Crystal record: MoPd2Cu (Fmmm)

MoPd2Cu was derived from VPd2Cu (I4/mmm; itself a constructed crystal) by replacing V by Mo.

How was it computed?
Structure relaxed by r2SCAN in the program VASP. Relaxed separately: PBEsol (GPAW) and the machine-learned potential MACE-MPA-0.

Computing times, on virtual CPUs of a shared Intel Xeon server
Method | k-points | One run
r2SCAN (VASP) | 9×9×8 | not given
PBEsol (GPAW) | 9×9×8 | 3.1 min on 8 CPUs
MACE-MPA-0 | n/a | under 1 s on 1 CPU
One run is the wall time to compute the 8-atom cell from scratch, at fixed geometry with those k-points, plus any analysis of its bands, orbitals and charges, which differs between methods.

To within 0.02 Å, the relaxed crystal has the higher symmetry I4/mmm. In a test of crystals so near a higher symmetry, about one in twenty had stopped over 1 meV per atom short of its minimum. The density of states is a broadened average over interpolated bands, and can be 20% or more from the value at the Fermi level itself.

What does the calculation predict?
Property | r2SCAN | PBEsol | MACE-MPA-0
Formation energy (eV/atom) | 0.065 | 0.019 | 0.020
Volume per atom (Å³) | 14.12 | 13.87 | 14.48
Bulk modulus (GPa) | n/a | n/a | 189
Density of states within 0.4 eV of E_F (states/eV per atom) | 0.85 | 0.89 | n/a

It has no band gap in r2SCAN, and the states at the Fermi level are mainly Mo d and Pd d.

What is known of its stability?
At 0 K, MACE-MPA-0 finds no imaginary vibration in a supercell of 64 atoms. In r2SCAN it is unstable against its elements.

Where are the atoms?
The crystal is orthorhombic (Fmmm). Its 8-atom cell in extended XYZ format, in Å:
8
Lattice="-1.8984 1.8984 -3.9171 1.8984 -1.8984 -3.9171 -3.7988 -3.7988 0" pbc="T T T"
Mo 0 0 0
Mo -1.899 -1.899 -3.917
Cu 0 0 -3.917
Cu -1.899 -1.899 0
Pd -1.9 -3.798 -1.959
Pd -3.798 -1.9 -1.959
Pd -1.899 0 -1.959
Pd 0 -1.899 -1.959